Relaxed structures from a DFT study of Al on Ti's site at the prismatic ⟨a⟩ edge dislocation in Ti (P63/mmc)

They can include metastable forms and reference structures, such as a clean host or a free molecule. Learned potentials proposed many of the starting structures, and made any amorphous part.

The defect in the dipole's cell (AlTi647), relaxed in PBEsol with the first 420 atoms held:
648
Lattice="39.0903 0 0 1.3669 30.2865 0 0 0 9.1859" pbc="T T T"
Ti 23.411 1.481 0.001
Ti 20.424 1.571 0.001
Ti 2.349 1.72 0.001
Ti 17.387 1.731 0.001
Ti 5.351 1.794 0.001
Ti 8.366 1.8 0.001
Ti 11.387 1.804 0.001
Ti 14.396 1.802 0.001
Ti 24.913 3.932 0.001
Ti 27.893 3.876 0.001
Ti 21.937 4.013 0.001
Ti 36.849 3.979 0.001
Ti 0.764 4.079 0.001
Ti 18.945 4.115 0.001
Ti 3.854 4.269 0.001
Ti 6.862 4.295 0.001
Ti 9.87 4.295 0.001
Ti 12.877 4.305 0.001
Ti 15.878 4.289 0.001
Ti 26.432 6.398 0.001
Ti 29.382 6.362 0.001
Ti 32.337 6.375 0.001
Ti 35.302 6.436 0.001
Ti 23.477 6.478 0.001
Ti 38.282 6.525 0.001
Ti 2.228 6.642 0.002
Ti 20.506 6.574 0.001
Ti 17.483 6.685 0.001
Ti 5.391 6.898 0.001
Ti 8.375 6.884 0.002
Ti 11.351 6.891 0.001
Ti 14.333 6.92 0.001
Ti 27.943 8.894 0.002
Ti 30.827 8.877 0.002
Ti 33.71 8.913 0.002
Ti 25.071 8.961 0.001
Ti 36.578 9 0.001
Ti 22.211 9.059 0.001
Ti 39.423 9.109 0.001
Ti 19.377 9.171 0.001
Ti 3.113 9.296 0.001
Ti 16.602 9.344 0.001
Ti 5.839 9.607 0.001
Ti 8.523 9.632 0
Ti 11.192 9.638 0.001
Ti 13.875 9.627 0
Ti 29.385 11.42 0.002
Ti 32.224 11.43 0.001
Ti 26.554 11.479 0.002
Ti 35.054 11.508 0.001
Ti 23.729 11.575 0.001
Ti 37.869 11.627 0.001
Ti 20.923 11.703 0.001
Ti 1.561 11.802 0.001
Ti 18.141 11.864 0.001
Ti 4.327 12.024 0.001
Ti 15.372 12.058 0
Ti 7.117 12.158 0
Ti 9.85 12.176 0
Ti 12.583 12.172 0
Ti 25.189 14.102 0.001
Ti 22.401 14.231 0.001
Ti 19.621 14.385 0.001
Ti 2.85 14.49 0
Ti 16.836 14.532 0
Ti 5.649 14.619 0
Ti 14.035 14.642 0
Ti 8.451 14.713 0
Ti 11.234 14.721 0
Ti 23.858 16.759 0.001
Ti 21.082 16.904 0.001
Ti 18.288 17.035 0.001
Ti 15.478 17.134 0
Ti 7.008 17.199 0
Ti 12.66 17.216 0
Ti 9.834 17.254 0
Ti 22.557 19.407 0.001
Ti 19.756 19.527 0.001
Ti 16.933 19.626 0.001
Ti 8.393 19.742 0
Ti 14.098 19.705 0
Ti 11.25 19.751 0
Ti 21.252 21.999 0.001
Ti 18.423 22.095 0.001
Ti 6.919 22.209 0
Ti 9.806 22.24 0
Ti 12.693 22.23 0
Ti 15.567 22.177 0
Ti 17.145 24.63 0.001
Ti 20.098 24.551 0.001
Ti 8.299 24.703 0.001
Ti 11.252 24.716 0.001
Ti 14.201 24.69 0
Ti 21.702 26.948 0.001
Ti 6.763 27.138 0.001
Ti 15.732 27.129 0.001
Ti 18.709 27.059 0.001
Ti 9.754 27.17 0.001
Ti 12.748 27.167 0.001
Ti 23.264 29.322 0.001
Ti 20.234 29.476 0.001
Ti 5.241 29.573 0.001
Ti 8.236 29.614 0.001
Ti 11.249 29.623 0.001
Ti 14.257 29.614 0.001
Ti 17.243 29.571 0.001
Ti 21.884 0.766 2.297
Ti 18.854 0.921 2.297
Ti 3.864 1.004 2.298
Ti 6.856 1.041 2.298
Ti 9.875 1.048 2.298
Ti 12.889 1.037 2.298
Ti 15.872 0.995 2.297
Ti 26.385 3.129 2.298
Ti 23.403 3.187 2.298
Ti 20.412 3.292 2.297
Ti 38.373 3.281 2.298
Ti 2.346 3.454 2.298
Ti 5.339 3.489 2.298
Ti 8.357 3.471 2.298
Ti 11.383 3.473 2.298
Ti 14.395 3.491 2.297
Ti 17.376 3.454 2.297
Ti 24.949 5.619 2.298
Ti 27.9 5.572 2.298
Ti 30.854 5.567 2.298
Ti 33.814 5.604 2.298
Ti 22 5.694 2.297
Ti 36.776 5.669 2.298
Ti 0.678 5.772 2.298
Ti 19.022 5.796 2.297
Ti 3.771 5.925 2.298
Ti 6.843 5.861 2.298
Ti 9.865 5.852 2.298
Ti 12.887 5.869 2.298
Ti 15.95 5.94 2.297
Ti 29.377 8.042 2.298
Ti 23.627 8.146 2.298
Ti 26.494 8.072 2.298
Ti 32.266 8.056 2.298
Ti 35.148 8.111 2.298
Ti 20.787 8.239 2.297
Ti 38.002 8.199 2.298
Ti 1.756 8.311 2.298
Ti 7.156 8.42 2.299
Ti 9.861 8.409 2.297
Ti 12.566 8.43 2.298
Ti 17.958 8.35 2.297
Ti 4.507 8.522 2.297
Ti 15.214 8.545 2.297
Ti 27.948 10.547 2.298
Ti 30.805 10.533 2.298
Ti 25.107 10.613 2.298
Ti 33.66 10.571 2.298
Ti 22.278 10.708 2.297
Ti 36.501 10.655 2.298
Ti 19.467 10.822 2.297
Ti 39.325 10.765 2.298
Ti 3.027 10.933 2.298
Ti 8.491 11.031 2.296
Ti 11.216 11.036 2.297
Ti 16.682 10.976 2.297
Ti 5.783 11.106 2.297
Ti 13.925 11.126 2.296
Ti 26.55 13.103 2.298
Ti 23.738 13.198 2.298
Ti 20.94 13.322 2.297
Ti 1.539 13.408 2.297
Ti 18.159 13.468 2.297
Ti 4.312 13.583 2.297
Ti 15.382 13.616 2.296
Ti 7.101 13.678 2.296
Ti 9.845 13.676 2.296
Ti 12.59 13.691 2.296
Ti 25.184 15.696 2.298
Ti 22.398 15.835 2.297
Ti 19.62 15.993 2.297
Ti 16.836 16.133 2.297
Ti 5.642 16.208 2.297
Ti 14.029 16.231 2.296
Ti 8.444 16.283 2.297
Ti 11.225 16.29 2.296
Ti 21.103 18.517 2.297
Ti 18.306 18.656 2.297
Ti 6.988 18.82 2.297
Ti 12.653 18.835 2.297
Ti 15.484 18.76 2.297
Ti 9.82 18.866 2.297
Ti 19.839 21.173 2.297
Ti 16.987 21.277 2.297
Ti 8.358 21.395 2.297
Ti 11.242 21.402 2.297
Ti 14.12 21.357 2.297
Ti 21.61 23.662 2.297
Ti 15.668 23.847 2.297
Ti 18.626 23.76 2.297
Ti 6.816 23.886 2.297
Ti 9.772 23.919 2.297
Ti 12.721 23.905 2.297
Ti 20.179 26.227 2.297
Ti 17.201 26.312 2.297
Ti 8.265 26.399 2.297
Ti 11.247 26.414 2.297
Ti 14.226 26.38 2.297
Ti 21.695 28.668 2.297
Ti 6.75 28.849 2.297
Ti 15.731 28.833 2.297
Ti 18.706 28.764 2.297
Ti 9.744 28.885 2.297
Ti 12.745 28.879 2.297
Ti 23.411 1.481 4.594
Ti 20.424 1.571 4.594
Ti 2.349 1.72 4.594
Ti 17.387 1.73 4.594
Ti 5.351 1.794 4.594
Ti 8.366 1.8 4.594
Ti 11.387 1.803 4.594
Ti 14.396 1.802 4.594
Ti 24.913 3.932 4.594
Ti 27.893 3.875 4.594
Ti 21.937 4.013 4.594
Ti 36.849 3.979 4.594
Ti 0.764 4.079 4.594
Ti 18.945 4.115 4.594
Ti 3.854 4.269 4.594
Ti 6.862 4.295 4.594
Ti 9.87 4.295 4.594
Ti 12.877 4.305 4.594
Ti 15.878 4.289 4.594
Ti 26.432 6.398 4.594
Ti 29.382 6.362 4.594
Ti 32.337 6.375 4.594
Ti 35.302 6.436 4.594
Ti 23.477 6.478 4.594
Ti 38.282 6.525 4.594
Ti 2.228 6.642 4.595
Ti 20.506 6.574 4.594
Ti 17.483 6.685 4.594
Ti 5.39 6.898 4.594
Ti 8.375 6.884 4.595
Ti 11.351 6.89 4.594
Ti 14.332 6.92 4.594
Ti 27.943 8.894 4.594
Ti 30.827 8.877 4.595
Ti 33.71 8.913 4.595
Ti 25.071 8.961 4.594
Ti 36.578 9 4.594
Ti 22.211 9.059 4.594
Ti 39.423 9.109 4.594
Ti 19.377 9.171 4.594
Ti 3.113 9.296 4.594
Ti 16.602 9.344 4.594
Ti 5.839 9.607 4.594
Ti 8.523 9.632 4.593
Ti 11.192 9.638 4.594
Ti 13.875 9.628 4.593
Ti 29.385 11.419 4.595
Ti 32.224 11.43 4.594
Ti 26.554 11.479 4.594
Ti 35.054 11.508 4.594
Ti 23.729 11.575 4.594
Ti 37.869 11.626 4.594
Ti 20.923 11.703 4.594
Ti 1.561 11.802 4.594
Ti 18.142 11.864 4.594
Ti 4.327 12.024 4.593
Ti 15.372 12.058 4.593
Ti 7.117 12.158 4.593
Ti 9.85 12.176 4.593
Ti 12.583 12.172 4.593
Ti 25.189 14.102 4.594
Ti 22.401 14.23 4.594
Ti 19.621 14.385 4.594
Ti 2.85 14.49 4.593
Ti 16.836 14.532 4.593
Ti 5.649 14.619 4.593
Ti 14.035 14.642 4.593
Ti 8.451 14.714 4.593
Ti 11.234 14.721 4.593
Ti 23.858 16.759 4.594
Ti 21.082 16.904 4.594
Ti 18.288 17.035 4.594
Ti 15.478 17.134 4.593
Ti 7.008 17.199 4.593
Ti 12.66 17.216 4.593
Ti 9.834 17.254 4.593
Ti 22.557 19.407 4.594
Ti 19.756 19.527 4.594
Ti 16.933 19.626 4.593
Ti 8.393 19.742 4.593
Ti 14.098 19.705 4.593
Ti 11.25 19.751 4.593
Ti 21.252 21.999 4.594
Ti 18.423 22.095 4.593
Ti 6.919 22.209 4.593
Ti 9.806 22.24 4.593
Ti 12.693 22.23 4.593
Ti 15.567 22.177 4.593
Ti 17.145 24.63 4.593
Ti 20.098 24.551 4.594
Ti 8.299 24.703 4.593
Ti 11.252 24.716 4.593
Ti 14.201 24.69 4.593
Ti 21.702 26.948 4.594
Ti 6.763 27.138 4.594
Ti 15.732 27.129 4.594
Ti 18.709 27.059 4.594
Ti 9.754 27.17 4.594
Ti 12.748 27.167 4.594
Ti 23.264 29.322 4.594
Ti 20.234 29.476 4.594
Ti 5.241 29.573 4.594
Ti 8.236 29.614 4.594
Ti 11.249 29.623 4.594
Ti 14.257 29.615 4.594
Ti 17.243 29.571 4.594
Ti 21.884 0.766 6.89
Ti 18.854 0.92 6.89
Ti 3.864 1.004 6.89
Ti 6.856 1.041 6.891
Ti 9.875 1.048 6.891
Ti 12.889 1.037 6.89
Ti 15.872 0.995 6.89
Ti 26.385 3.129 6.891
Ti 23.403 3.187 6.89
Ti 20.412 3.292 6.89
Ti 38.373 3.281 6.891
Ti 2.346 3.454 6.891
Ti 5.339 3.489 6.891
Ti 8.357 3.471 6.891
Ti 11.383 3.473 6.891
Ti 14.395 3.491 6.89
Ti 17.376 3.454 6.89
Ti 24.949 5.619 6.891
Ti 27.901 5.572 6.891
Ti 30.854 5.567 6.891
Ti 33.814 5.604 6.891
Ti 22 5.694 6.89
Ti 36.776 5.669 6.891
Ti 0.678 5.773 6.891
Ti 19.022 5.796 6.89
Ti 3.771 5.925 6.891
Ti 6.843 5.861 6.89
Ti 9.865 5.852 6.891
Ti 12.887 5.869 6.891
Ti 15.95 5.94 6.89
Ti 29.377 8.042 6.891
Ti 23.627 8.146 6.891
Ti 26.494 8.072 6.891
Ti 32.266 8.056 6.891
Ti 35.148 8.111 6.891
Ti 20.787 8.239 6.89
Ti 38.002 8.199 6.891
Ti 1.756 8.311 6.891
Ti 7.156 8.42 6.893
Ti 9.861 8.409 6.89
Ti 12.566 8.43 6.89
Ti 17.958 8.35 6.89
Ti 4.507 8.522 6.89
Ti 15.214 8.545 6.89
Ti 27.948 10.547 6.891
Ti 30.805 10.533 6.891
Ti 25.107 10.613 6.891
Ti 33.66 10.571 6.891
Ti 22.278 10.708 6.89
Ti 36.501 10.655 6.891
Ti 19.467 10.822 6.89
Ti 39.325 10.765 6.891
Ti 3.027 10.933 6.891
Ti 8.491 11.031 6.889
Ti 11.216 11.037 6.89
Ti 16.682 10.977 6.89
Ti 5.783 11.106 6.89
Ti 13.925 11.126 6.889
Ti 26.55 13.103 6.891
Ti 23.738 13.198 6.891
Ti 20.94 13.322 6.89
Ti 1.539 13.408 6.89
Ti 18.159 13.468 6.89
Ti 4.312 13.583 6.89
Ti 15.382 13.616 6.889
Ti 7.101 13.678 6.889
Ti 9.845 13.676 6.89
Ti 12.59 13.691 6.889
Ti 25.184 15.696 6.891
Ti 22.398 15.835 6.89
Ti 19.62 15.993 6.89
Ti 16.835 16.133 6.89
Ti 5.642 16.209 6.89
Ti 14.029 16.231 6.89
Ti 8.444 16.283 6.89
Ti 11.226 16.29 6.89
Ti 21.103 18.517 6.89
Ti 18.306 18.656 6.89
Ti 6.988 18.82 6.89
Ti 12.653 18.835 6.89
Ti 15.484 18.76 6.89
Ti 9.82 18.866 6.89
Ti 19.839 21.173 6.89
Ti 16.987 21.277 6.89
Ti 8.358 21.395 6.89
Ti 11.242 21.402 6.89
Ti 14.12 21.357 6.89
Ti 21.61 23.662 6.89
Ti 15.668 23.847 6.89
Ti 18.626 23.76 6.89
Ti 6.816 23.886 6.89
Ti 9.772 23.919 6.89
Ti 12.721 23.905 6.89
Ti 20.179 26.227 6.89
Ti 17.201 26.312 6.89
Ti 8.265 26.399 6.89
Ti 11.247 26.414 6.89
Ti 14.226 26.38 6.89
Ti 21.695 28.668 6.89
Ti 6.75 28.849 6.89
Ti 15.731 28.832 6.89
Ti 18.706 28.764 6.89
Ti 9.744 28.885 6.89
Ti 12.745 28.879 6.89
Ti 26.391 1.417 0.001
Ti 29.383 1.394 0
Ti 32.386 1.42 0.005
Ti 38.376 1.547 0.001
Ti 30.873 3.87 0.001
Ti 33.863 3.911 0.001
Ti 27.993 14.013 0.002
Ti 30.79 13.97 0.002
Ti 33.587 14.028 0.004
Ti 36.384 14.144 0
Ti 39.161 14.314 0.001
Ti 26.633 16.629 0.002
Ti 29.412 16.567 0.003
Ti 32.149 16.572 0.003
Ti 34.92 16.66 0.005
Ti 1.38 16.986 -0.001
Ti 4.19 17.102 0.002
Ti 28.072 19.151 0.001
Ti 30.777 19.23 0.007
Ti 33.469 19.192 0.006
Ti 25.33 19.263 0
Ti 38.983 19.468 0.012
Ti 2.71 19.584 0
Ti 5.546 19.679 -0.001
Ti 26.784 21.736 0.002
Ti 24.064 21.89 0.001
Ti 29.432 21.85 0.002
Ti 4.044 22.137 0.002
Ti 26.206 24.337 0.002
Ti 23.086 24.453 0.001
Ti 38.454 24.479 0.018
Ti 5.338 24.654 -0.001
Ti 24.745 26.787 0.001
Ti 33.794 26.82 0.027
Ti 39.851 26.961 0.002
Ti 3.769 27.073 0.003
Ti 29.25 29.222 0.002
Ti 32.267 29.245 -0.001
Ti 26.252 29.253 0
Ti 35.274 29.271 -0.001
Ti 38.265 29.309 0.004
Ti 2.234 29.477 0
Ti 34.75 21.765 0.07
Ti 24.878 0.682 2.298
Ti 27.877 0.654 2.298
Ti 30.885 0.668 2.298
Ti 33.904 0.697 2.298
Ti 36.897 0.767 2.298
Ti 0.867 0.933 2.298
Ti 29.377 3.107 2.298
Ti 32.376 3.133 2.298
Ti 35.37 3.18 2.298
Ti 29.373 13.039 2.298
Ti 32.209 13.049 2.297
Ti 35.034 13.132 2.297
Ti 37.844 13.247 2.297
Ti 30.783 15.542 2.298
Ti 27.982 15.595 2.298
Ti 33.586 15.616 2.297
Ti 36.382 15.734 2.297
Ti 39.158 15.912 2.297
Ti 2.84 16.088 2.297
Ti 29.413 18.084 2.297
Ti 32.144 18.089 2.297
Ti 26.642 18.171 2.298
Ti 34.917 18.208 2.296
Ti 23.878 18.347 2.297
Ti 37.662 18.394 2.297
Ti 1.354 18.598 2.297
Ti 4.16 18.732 2.297
Ti 28.118 20.616 2.298
Ti 30.778 20.631 2.297
Ti 33.406 20.654 2.296
Ti 25.409 20.862 2.297
Ti 36.155 20.864 2.297
Ti 22.656 21.05 2.297
Ti 38.88 21.137 2.297
Ti 2.613 21.24 2.297
Ti 5.48 21.335 2.297
Ti 27.801 23.347 2.298
Ti 30.787 23.391 2.298
Ti 33.757 23.402 2.298
Ti 24.653 23.555 2.298
Ti 36.833 23.585 2.297
Ti 39.952 23.713 2.297
Ti 3.846 23.814 2.297
Ti 26.256 25.974 2.298
Ti 29.266 25.977 2.298
Ti 32.264 25.974 2.297
Ti 35.285 25.992 2.297
Ti 23.177 26.125 2.297
Ti 38.355 26.174 2.297
Ti 2.283 26.263 2.297
Ti 5.279 26.345 2.297
Ti 24.735 28.515 2.297
Ti 27.735 28.466 2.297
Ti 30.765 28.469 2.297
Ti 33.775 28.508 2.298
Ti 36.771 28.52 2.297
Ti 39.851 28.695 2.298
Ti 3.762 28.788 2.297
Ti 34.749 21.765 4.528
Ti 26.391 1.417 4.595
Ti 29.383 1.393 4.596
Ti 32.386 1.419 4.59
Ti 35.378 1.469 4.597
Ti 38.376 1.547 4.594
Ti 30.873 3.87 4.595
Ti 33.863 3.911 4.594
Ti 27.992 14.013 4.594
Ti 30.79 13.97 4.593
Ti 33.587 14.028 4.591
Ti 36.384 14.144 4.595
Ti 39.161 14.314 4.593
Ti 26.633 16.629 4.594
Ti 29.412 16.567 4.592
Ti 32.149 16.572 4.592
Ti 34.92 16.66 4.588
Ti 37.689 16.822 4.599
Ti 1.38 16.986 4.595
Ti 4.19 17.102 4.592
Ti 28.072 19.151 4.596
Ti 30.777 19.229 4.588
Ti 33.469 19.192 4.587
Ti 25.33 19.263 4.595
Ti 36.206 19.314 4.618
Ti 38.983 19.468 4.582
Ti 2.71 19.584 4.593
Ti 5.546 19.679 4.594
Ti 26.785 21.736 4.59
Ti 29.433 21.85 4.593
Ti 24.064 21.89 4.594
Ti 32.111 21.866 4.631
Ti 37.457 21.933 4.603
Ti 1.198 22.042 4.599
Ti 4.044 22.137 4.592
Ti 26.206 24.337 4.593
Ti 29.27 24.407 4.596
Ti 32.3 24.429 4.601
Ti 35.294 24.373 4.604
Ti 23.086 24.453 4.593
Ti 38.453 24.478 4.577
Ti 2.372 24.579 4.597
Ti 5.338 24.654 4.595
Ti 24.744 26.787 4.594
Ti 27.744 26.775 4.598
Ti 30.781 26.8 4.603
Ti 33.793 26.82 4.569
Ti 36.774 26.787 4.607
Ti 39.851 26.961 4.593
Ti 3.769 27.073 4.592
Ti 29.249 29.222 4.593
Ti 32.267 29.245 4.596
Ti 26.251 29.253 4.595
Ti 35.275 29.271 4.596
Ti 38.265 29.308 4.592
Ti 2.234 29.477 4.596
Ti 24.877 0.682 6.891
Ti 27.879 0.651 6.891
Ti 30.898 0.667 6.891
Ti 33.893 0.696 6.891
Ti 36.9 0.764 6.891
Ti 0.868 0.934 6.891
Ti 29.377 3.107 6.891
Ti 32.377 3.13 6.891
Ti 35.371 3.181 6.891
Ti 29.372 13.036 6.891
Ti 32.209 13.045 6.891
Ti 35.034 13.129 6.891
Ti 37.844 13.248 6.89
Ti 30.779 15.534 6.891
Ti 27.979 15.591 6.891
Ti 33.584 15.599 6.89
Ti 36.377 15.737 6.89
Ti 39.158 15.911 6.89
Ti 2.841 16.091 6.89
Ti 29.408 18.071 6.89
Ti 32.141 18.06 6.89
Ti 26.639 18.165 6.891
Ti 34.887 18.179 6.89
Ti 23.875 18.348 6.89
Ti 37.669 18.424 6.89
Ti 1.343 18.605 6.89
Ti 4.156 18.729 6.89
Ti 33.393 20.539 6.889
Ti 28.107 20.613 6.891
Ti 30.75 20.585 6.89
Ti 25.408 20.864 6.89
Ti 22.655 21.05 6.89
Ti 36.065 20.971 6.891
Ti 38.859 21.099 6.89
Ti 2.614 21.239 6.89
Ti 5.478 21.336 6.89
Ti 27.797 23.344 6.89
Al 33.798 23.308 6.891
Ti 30.759 23.36 6.891
Ti 24.652 23.557 6.891
Ti 36.919 23.628 6.891
Ti 39.927 23.717 6.89
Ti 3.842 23.807 6.89
Ti 26.258 25.971 6.891
Ti 29.283 25.967 6.89
Ti 32.335 25.974 6.89
Ti 35.223 25.988 6.89
Ti 23.177 26.124 6.89
Ti 38.371 26.157 6.89
Ti 2.289 26.268 6.89
Ti 5.276 26.345 6.89
Ti 24.738 28.513 6.89
Ti 27.744 28.465 6.89
Ti 30.767 28.474 6.89
Ti 33.778 28.481 6.89
Ti 36.781 28.532 6.89
Ti 39.845 28.693 6.89
Ti 3.764 28.786 6.891
Ti 35.378 1.469 9.185
Ti 37.689 16.822 9.181
Ti 36.206 19.313 9.163
Ti 32.111 21.868 9.153
Ti 37.457 21.933 9.179
Ti 1.198 22.042 9.181
Ti 29.27 24.407 9.185
Ti 32.301 24.428 9.18
Ti 35.295 24.373 9.177
Ti 2.372 24.579 9.183
Ti 27.744 26.775 9.183
Ti 30.782 26.8 9.179
Ti 36.774 26.787 9.174
